Relaxed structures: amorphous Si63B37 oxynitride with 45% N

A learned potential made each cell by melting and quenching, and DFT then relaxed it at 0 K.

A cell of the glass, with its volume free (B15N27O32Si25), relaxed in r2SCAN+rVV10:
99
Lattice="10.7114 0 0 0 10.7114 0 0 0 10.7114" pbc="T T T"
B 5.516 4.167 0.035
N 9.695 0.903 0.085
Si 9.719 5.412 0.067
Si 1.494 10.378 0.065
B 2.85 8.19 0.174
N 5.275 5.579 0.34
Si 9.835 8.26 0.257
O 0.421 9.194 0.378
O 2.863 9.541 0.448
Si 6.11 1.667 0.523
N 4.881 3.005 0.615
O 8.51 8.939 0.942
O 9.153 4.142 0.991
O 5.564 0.211 1.099
B 10.535 1.24 1.065
O 3.241 7.256 1.112
N 1.233 0.941 1.194
N 9.927 6.735 1.156
B 3.808 3.299 1.554
Si 4.227 6.075 1.633
N 7.152 2.182 1.848
O 3.491 4.621 1.904
Si 8.603 3.043 2.011
O 3.115 2.271 2.132
B 1.991 1.53 2.276
O 9.983 2.019 2.277
B 8.511 9.099 2.269
Si 6.092 10.424 2.541
O 7.776 6.254 2.727
Si 9.36 6.746 2.817
N 5.087 6.872 2.915
N 7.678 10.046 2.928
B 6.215 2.278 3.012
O 5.802 3.556 3.268
N 9.361 8.432 3.299
N 4.927 9.428 3.408
O 8.574 3.711 3.492
N 5.702 1.074 3.63
O 1.466 1.392 3.558
B 4.54 8.041 3.647
O 10.058 5.566 3.807
Si 6.547 6.459 3.751
Si 10.607 1.673 3.854
B 9.736 4.241 4.051
O 9.792 0.385 4.329
Si 8.739 9.82 4.315
B 5.895 3.987 4.563
Si 4.842 10.68 4.561
N 10.534 3.176 4.709
O 6.956 7.66 4.738
O 3.728 7.88 4.74
O 6.289 5.247 4.808
O 5.664 3.067 5.515
O 3.468 5.741 5.796
B 3.458 7.089 5.835
N 7.961 9.816 5.83
N 4.298 10.432 6.077
Si 0.587 3.206 6.248
O 2.137 3.683 6.186
Si 7.328 8.257 6.218
O 5.854 8.313 6.902
O 0.643 1.706 6.952
Si 3.131 4.668 6.997
B 8.823 10.347 7.039
Si 5.803 3.193 7.12
N 3.235 7.787 7.094
O 10.416 4.167 7.222
N 8.408 7.428 7.23
Si 4.431 8.979 7.162
N 10.085 9.784 7.174
Si 4.408 0.658 7.545
O 7.149 4.018 7.473
O 4.483 4.005 7.573
O 3.135 1.565 7.741
N 5.796 1.579 7.664
O 0.632 7.362 7.653
Si 9.969 8.271 7.755
N 8.188 0.493 8.047
Si 2.109 7.114 8.239
Si 1.623 1.582 8.291
B 6.891 1.006 8.442
N 2.405 5.401 8.372
O 4.432 9.996 8.454
Si 10.46 3.706 8.814
Si 8.067 7.084 8.894
Si 7.801 4.098 8.967
N 9.016 2.921 9.141
N 1.361 3.078 9.051
B 1.595 4.554 9.232
O 1.487 0.281 9.259
N 9.415 8.019 9.392
N 8.531 5.52 9.485
N 6.503 7.354 9.481
Si 8.704 1.251 9.568
O 2.392 7.788 9.668
N 6.976 1.257 9.862
O 6.491 3.859 9.872
N 0.356 5.006 9.859
B 5.924 6.512 10.254

A cell of the glass, with its volume free (B15N27O34Si26), relaxed in r2SCAN+rVV10:
102
Lattice="11.0724 0 0 0 11.0724 0 0 0 11.0724" pbc="T T T"
N 2.423 4.112 0.103
O 8.568 8.492 0.342
O 10.941 4.969 0.475
N 7.28 2.087 0.696
N 10.495 0.291 0.792
Si 4.806 10.099 0.767
Si 5.667 2.798 0.888
O 11.037 8.761 1.044
N 1.002 2.296 1.12
Si 1.42 5.093 1.101
Si 5.478 5.853 1.101
N 1.931 6.7 1.084
B 10.765 1.647 1.232
Si 3.339 7.685 1.225
O 6.954 6.677 1.458
Si 7.402 8.465 1.465
N 6.145 9.439 1.455
N 5.809 4.33 1.67
B 8.182 2.428 1.791
O 4.512 6.819 1.935
Si 10.91 10.138 1.925
N 3.602 10.746 1.933
O 5.004 1.899 2.034
N 9.643 2.287 1.955
B 1.411 7.544 2.161
B 1.695 2.863 2.33
B 2.435 9.975 2.335
N 2.445 8.561 2.387
N 1.508 4.288 2.627
O 1.231 10.618 2.59
Si 3.858 1.115 2.818
O 7.72 3.142 2.91
B 7.383 6.716 2.931
O 0.363 7.187 2.943
O 2.574 2.088 3.026
N 8.048 7.955 3.021
B 10.125 2.847 3.135
Si 6.507 4.181 3.224
O 9.93 9.775 3.169
B 0.669 4.383 3.819
N 6.987 5.729 3.862
N 10.87 3.277 4.089
Si 9.238 8.609 4.078
O 5.434 3.541 4.237
B 0.059 6.659 4.163
O 4.475 0.817 4.32
O 7.316 0.527 4.471
O 0.614 5.51 4.617
N 10.083 7.316 4.865
Si 5.812 0.714 5.183
O 8.714 9.432 5.394
Si 6.614 6.319 5.544
N 5.6 7.642 5.537
B 5.745 8.906 5.769
Si 7.775 10.651 5.753
Si 5.455 3.507 5.855
N 6.052 10.23 6.018
N 6.168 2.028 6.289
O 6.142 4.924 6.292
O 7.94 6.842 6.341
Si 9.55 6.729 6.403
O 3.966 3.425 6.481
O 3.168 5.696 6.535
O 9.784 5.188 6.845
O 8.255 0.508 6.997
B 3.579 4.513 7.169
Si 7.364 1.811 7.532
O 10.365 7.617 7.51
O 10.996 3.079 7.625
O 1.477 0.956 7.743
O 8.343 3.106 7.694
Si 9.686 3.99 7.91
Si 2.848 6.233 8.049
O 1.246 6.011 8.294
B 2.483 0.392 8.511
O 3.727 1 8.543
O 3.541 7.649 8.476
Si 0.501 1.934 8.57
N 3.563 4.755 8.599
Si 0.207 7.149 8.774
N 6.555 1.498 8.986
N 2.156 10.273 9.222
O 10.285 1.26 9.308
B 0.861 9.549 9.443
Si 4.916 1.408 9.546
O 9.81 4.486 9.478
N 1.287 8.195 9.548
Si 2.919 8.713 9.584
N 10.507 9.655 9.726
O 1.473 2.425 9.756
N 10.217 6.81 10.089
Si 3.846 4.322 10.205
Si 9.883 0.043 10.283
O 8.28 10.963 10.348
B 10.297 5.393 10.411
Si 7.026 0.844 10.542
N 4.747 2.882 10.485
N 5.383 0.237 10.737
O 4.772 5.625 10.732
Si 10.077 8.332 10.849
B 1.621 2.88 11.025
N 3.832 8.764 11.034

A cell of the glass, with its volume free (B15N27O32Si25), relaxed in r2SCAN+rVV10:
99
Lattice="10.7418 0 0 0 10.7418 0 0 0 10.7418" pbc="T T T"
N 5.143 5.541 0.123
O 1.712 7.21 0.179
Si 6.816 5.984 0.348
Si 2.361 0.059 0.41
O 5.267 2.817 0.444
B 1.63 3.952 0.627
O 2.942 4.34 0.594
O 7.791 9.024 0.836
O 7.73 4.769 0.888
N 10.092 0.48 1.109
O 2.597 1.505 1.113
B 9.199 1.691 1.124
N 1.622 9.711 1.547
Si 4.775 6.404 1.632
N 6.36 7.16 1.568
Si 1.832 8 1.594
B 7.054 8.422 1.849
N 1.184 3.362 1.87
B 1.718 2.059 2.042
N 3.517 7.607 1.986
N 9.291 2.67 2.189
Si 8.216 4.004 2.215
B 4.154 8.801 2.305
Si 0.403 10.654 2.39
O 0.628 7.549 2.638
N 4.822 9.846 2.594
O 4.664 5.211 2.753
O 1.157 1.22 3.01
N 9.467 4.972 2.987
Si 10.67 3.554 3.067
N 6.805 3.741 3.107
B 5.424 4.191 3.229
N 7.086 9.066 3.185
B 10.41 8.263 3.356
B 9.367 6.175 3.508
B 5.928 9.904 3.465
N 10.461 9.68 3.602
N 9.242 7.474 3.869
B 6.457 2.883 4.219
N 4.968 3.217 4.284
N 0.655 3.651 4.525
Si 7.869 8.441 4.566
O 5.845 10.637 4.622
N 7.163 1.954 5.022
Si 10.05 10.233 5.23
B 6.196 0.902 5.426
O 9.697 1.055 5.363
Si 4.638 4.342 5.498
N 5.766 5.456 5.538
O 6.747 7.846 5.542
O 8.649 9.469 5.528
Si 8.575 2.025 6.027
Si 0.07 4.069 5.984
O 9.289 3.445 6.203
N 0.551 9.837 6.249
O 10.455 5.682 6.26
O 3.368 4.463 6.441
Si 5.724 6.873 6.352
B 1.805 10.027 6.375
O 4.24 7.573 6.603
N 3.155 10.035 6.646
N 5.604 1.033 6.729
O 2.991 1.989 6.715
Si 3.942 0.747 7.115
Si 2.708 3.405 7.502
N 1.049 3.733 7.489
N 7.951 1.623 7.61
Si 3.615 8.648 7.615
B 6.507 1.623 7.734
O 8.83 7.203 7.687
Si 9.985 6.085 7.756
O 6.246 6.736 7.878
O 2.335 8.279 8.535
O 9.59 4.741 8.617
O 0.483 6.629 8.621
Si 7.506 7.401 8.59
O 4.677 9.266 8.668
N 3.948 0.843 8.838
N 5.987 2.232 8.914
Si 0.081 3.71 8.897
B 4.52 2.153 8.99
O 10.259 2.198 9.014
N 3.739 3.387 8.965
O 7.178 8.916 8.986
Si 8.804 1.534 9.122
B 4.238 10.32 9.444
Si 1.132 7.771 9.501
N 9.011 10.629 9.516
O 7.745 6.578 9.948
O 1.244 0.238 9.957
O 10.729 8.797 10.031
Si 7.598 9.883 10.203
O 0.842 4.09 10.268
Si 10.482 10.392 10.32
Si 6.496 1.903 10.51
Si 4.3 4.064 10.511
O 6.384 0.221 10.554
N 8.191 2.075 10.727
O 3.706 10.048 10.679

A cell of the glass, with its volume free (B15N27O34Si26), relaxed in r2SCAN+rVV10:
102
Lattice="11.1225 0 0 0 11.1225 0 0 0 11.1225" pbc="T T T"
O 10.847 6.503 0.198
O 1.298 4.769 0.29
Si 2.767 4.108 0.446
O 3.833 7.609 0.407
N 5.827 3.767 0.518
Si 4.115 9.2 0.495
O 0.162 10.11 0.64
Si 6.972 5.107 0.666
B 0.856 5.995 0.772
B 8.131 2.823 1.029
O 8.308 4.2 0.993
O 3.683 5.118 1.349
N 9.095 0.078 1.378
O 2.812 2.773 1.409
N 2.916 10.079 1.473
B 10.478 10.861 1.511
Si 3.342 6.645 1.641
O 5.282 9.487 1.628
N 1.627 6.699 1.763
Si 1.255 10.026 1.885
B 5.581 4.138 1.954
N 7.559 1.941 2.154
O 6.277 5.325 2.166
B 8.515 0.864 2.463
Si 4.258 10.356 2.59
N 0.222 0.092 2.658
N 4.758 0.825 2.693
Si 3.736 2.235 2.667
B 1.278 7.488 2.949
O 0.921 8.771 2.85
N 5.123 3.222 2.974
O 4.038 7.033 3.054
Si 6.131 1.799 3.186
N 8.928 0.704 3.823
N 2.751 1.994 4.029
O 3.868 9.596 3.973
B 10.607 4.687 4.104
N 9.605 5.492 4.093
Si 10.562 0.274 4.169
N 1.633 6.991 4.246
N 0.76 4.18 4.253
Si 3.36 6.865 4.518
N 6.646 1.137 4.788
Si 1.349 2.622 4.752
B 9.35 6.647 4.764
B 8.11 1.317 4.862
N 0.042 1.628 5.06
Si 1.513 5.535 5.076
B 4.477 9.152 5.125
O 3.152 5.361 5.204
O 10.574 10.133 5.17
B 3.248 1.935 5.444
N 9.193 7.751 5.408
N 4.104 7.854 5.669
O 5.397 9.945 5.716
N 8.664 2.086 5.938
O 4.263 1.249 6.019
Si 5.645 0.38 6.075
O 2.274 2.633 6.159
Si 10.093 8.922 6.162
Si 10.297 2.099 6.465
O 0.729 5.748 6.453
O 6.604 3.196 6.783
O 0.373 8.354 6.8
B 7.749 2.459 6.989
O 10.639 3.577 7.027
Si 3.904 7.716 7.397
O 4.504 4.092 7.518
N 9.368 9.707 7.538
O 10.652 1.154 7.714
Si 0.36 4.781 7.695
B 5.634 3.384 7.774
O 2.764 8.795 7.787
N 6.036 0.039 7.879
O 5.246 8.364 8
O 3.549 6.312 8.127
Si 1.202 8.748 8.122
O 8.045 1.856 8.191
O 1.79 4.348 8.281
Si 10.395 10.861 8.385
Si 3.35 4.713 8.505
O 0.75 10.219 8.625
O 10.582 5.551 8.793
Si 5.741 9.652 8.822
Si 6.708 1.275 8.927
N 5.839 2.737 9.025
Si 8.784 9.232 9.093
O 0.975 7.637 9.296
N 7.156 8.852 9.549
O 9.486 7.849 9.572
Si 10.74 6.862 9.747
N 9.404 10.728 9.774
N 3.587 4.031 10.073
N 4.544 9.979 10.118
B 7.091 7.586 10.189
O 7.049 0.533 10.341
B 4.366 0.217 10.394
Si 4.927 2.98 10.426
N 4.33 1.436 10.729
N 7.05 6.448 10.79
Si 8.608 0.564 10.917
O 8.785 2.187 11.102

A cell of the glass, with its volume free (B15N27O32Si25), relaxed in r2SCAN+rVV10:
99
Lattice="10.9744 0 0 0 10.9744 0 0 0 10.9744" pbc="T T T"
Si 2.024 5.982 0.131
N 1.846 2.819 0.337
Si 0.316 3.603 0.286
O 0.594 5.147 0.527
O 2.143 7.59 0.575
Si 8.017 10.728 0.681
Si 1.956 1.179 0.859
N 7.941 1.533 0.87
N 6.545 9.981 0.938
O 10.341 2.84 1.315
Si 10.926 9.867 1.311
O 2.84 5.205 1.425
B 5.41 9.945 1.53
O 0.782 0.33 1.59
N 9.229 10.028 1.694
O 3.251 1.306 1.817
Si 8.876 2.481 1.925
N 4.221 10.031 2.223
O 8.331 3.957 2.38
B 3.764 0.396 2.679
N 0.11 8.877 2.769
Si 2.366 5.475 2.916
O 2.284 7.067 3.05
O 9.122 1.638 3.265
O 0.885 4.914 3.332
Si 9.528 9.463 3.346
B 8.39 4.503 3.624
Si 1.264 8.072 3.768
Si 3.951 9.582 3.906
O 3.428 4.909 4.004
N 9.245 5.673 3.965
N 3.727 0.349 4.113
B 9.627 1.114 4.404
Si 10.896 5.503 4.499
N 5.237 8.756 4.477
N 2.393 9.123 4.461
O 7.656 3.903 4.63
N 9.487 10.677 4.596
O 5.344 3.276 4.667
B 5.905 7.692 4.659
N 8.846 8.506 4.703
O 2.762 2.448 4.759
Si 3.785 3.672 4.932
N 6.705 6.627 4.942
B 2.859 1.092 4.994
Si 8.46 6.863 4.956
N 0.458 7.091 5.001
B 6.449 3.834 5.243
O 10.278 1.907 5.289
B 9.12 9.694 5.608
O 0.057 4.443 5.731
Si 2.144 9.684 6.03
N 2.105 0.446 6.075
B 0.281 7.685 6.323
Si 10.72 2.998 6.368
O 3.601 4.102 6.529
O 6.315 4.421 6.505
N 0.606 9.107 6.531
Si 6.799 5.976 6.577
N 8.463 6.273 6.592
O 3.463 9.188 6.853
B 1.239 1.008 7.096
O 1.064 2.378 7.114
N 9.262 9.903 7.119
O 5.094 2.047 7.311
B 10.727 10.007 7.29
O 9.521 3.128 7.431
N 10.726 6.957 7.425
B 9.518 6.194 7.512
Si 4.024 3.155 7.722
O 5.977 6.775 7.663
O 6.757 10.875 7.702
N 0.481 0.118 8.055
Si 5.59 0.835 8.339
Si 3.753 9.47 8.425
Si 8.033 10.069 8.422
O 4.21 0.056 8.588
B 0.034 6.341 8.733
N 9.744 5.475 8.765
Si 9.538 3.806 8.909
O 7.543 8.561 8.884
O 4.947 8.645 9.036
Si 6.196 7.628 9.063
N 3.387 3.171 9.179
N 2.294 9.222 9.193
Si 1.192 10.489 9.509
O 6.158 1.607 9.639
O 8.234 3.125 9.611
N 1.098 6.628 9.597
O 10.808 3.266 9.754
N 8.351 0.037 9.877
Si 7.717 1.684 10.152
B 2.651 2.99 10.223
O 3.484 5.768 10.175
Si 1.438 8.17 10.201
O 2.093 0.565 10.343
B 4.716 6.131 10.326
N 5.957 6.547 10.318
N 0.311 9.456 10.647

A cell of the glass, with its volume free (B15N27O34Si26), relaxed in r2SCAN+rVV10:
102
Lattice="11.0565 0 0 0 11.0565 0 0 0 11.0565" pbc="T T T"
O 4.181 7.227 0.349
O 3.836 9.858 0.324
Si 10.529 5.607 0.504
O 9.834 0.538 0.621
O 6.078 0.745 0.609
B 8.144 4.59 0.604
Si 4.639 5.71 0.573
O 3.733 1.177 0.794
O 1.702 2.795 1.025
Si 2.18 1.207 1.151
O 10.623 9.171 1.387
N 7.62 3.873 1.518
Si 9.696 10.476 1.781
Si 6.864 0.414 1.941
N 8.046 10.193 1.93
N 10.625 5.606 2.088
N 5.134 5.608 2.2
O 6.419 8.017 2.541
O 7.48 1.721 2.605
B 7.395 3.073 2.63
N 1.8 0.436 2.662
O 10.33 0.069 3.137
Si 6.262 6.524 3.107
Si 7.14 9.346 3.088
N 5.96 10.627 3.19
B 10.584 5.137 3.372
B 4.319 5.662 3.42
B 0.555 0.322 3.463
O 3.067 5.204 3.498
O 7.749 6.049 3.503
B 8.171 4.787 3.836
N 7.182 3.677 3.986
O 9.468 4.502 3.97
Si 2.519 0.058 4.207
O 0.578 5.175 4.294
N 5.148 6.349 4.43
O 8.066 8.969 4.366
Si 5.391 0.241 4.627
N 3.844 1.021 4.685
Si 2.049 4.767 4.682
O 0.988 0.273 4.794
O 2.226 3.166 4.882
N 2.885 9.523 4.941
O 6.473 1.298 5.23
Si 6.394 2.907 5.244
B 1.901 8.708 5.534
O 5.235 9.996 5.615
Si 3.391 2.374 5.685
B 4.126 9.222 5.654
N 4.821 3.322 5.841
O 9.213 6.925 5.779
Si 8.188 8.172 5.754
Si 5.348 6.836 6.036
O 2.494 5.492 6.095
O 6.768 7.59 6.178
N 1.174 7.907 6.22
N 4.191 8.018 6.509
O 6.969 3.479 6.793
O 8.738 9.265 6.844
Si 1.463 6.434 6.97
B 9.632 10.201 6.959
N 10.498 0.077 7.09
N 9.241 4.289 7.053
Si 9.506 5.979 7.062
B 8.348 3.259 7.194
B 10.713 4.136 7.241
N 0.074 5.518 7.193
O 5.396 5.669 7.178
N 2.839 2.054 7.275
Si 5.367 4.071 7.283
O 8.711 2.016 7.531
N 0.321 2.892 7.458
Si 10.289 1.555 7.795
B 4.026 8.276 7.858
B 1.682 2.664 7.999
O 8.809 6.665 8.34
O 1.947 6.564 8.541
Si 3.684 2.16 8.808
N 4.83 3.51 8.775
N 3.852 8.539 9.072
O 4.378 0.847 9.437
O 10.479 1.431 9.398
N 2.171 2.835 9.364
O 10.804 9.846 9.937
B 4.754 4.34 9.979
Si 1.185 6.624 9.967
Si 8.807 6.89 9.955
O 6.016 9.958 10.14
B 6.867 9.021 10.256
O 5.738 5.222 10.439
N 10.536 7.167 10.441
N 7.751 8.059 10.382
Si 10.889 0.336 10.468
N 0.909 5.084 10.68
Si 3.421 8.471 10.67
Si 2.045 3.785 10.811
N 8.914 5.361 10.823
N 1.744 8.039 10.828
Si 4.734 0.123 10.913
N 3.635 4.474 10.911
O 1.331 0.438 11.042
Si 0.161 8.682 11.004
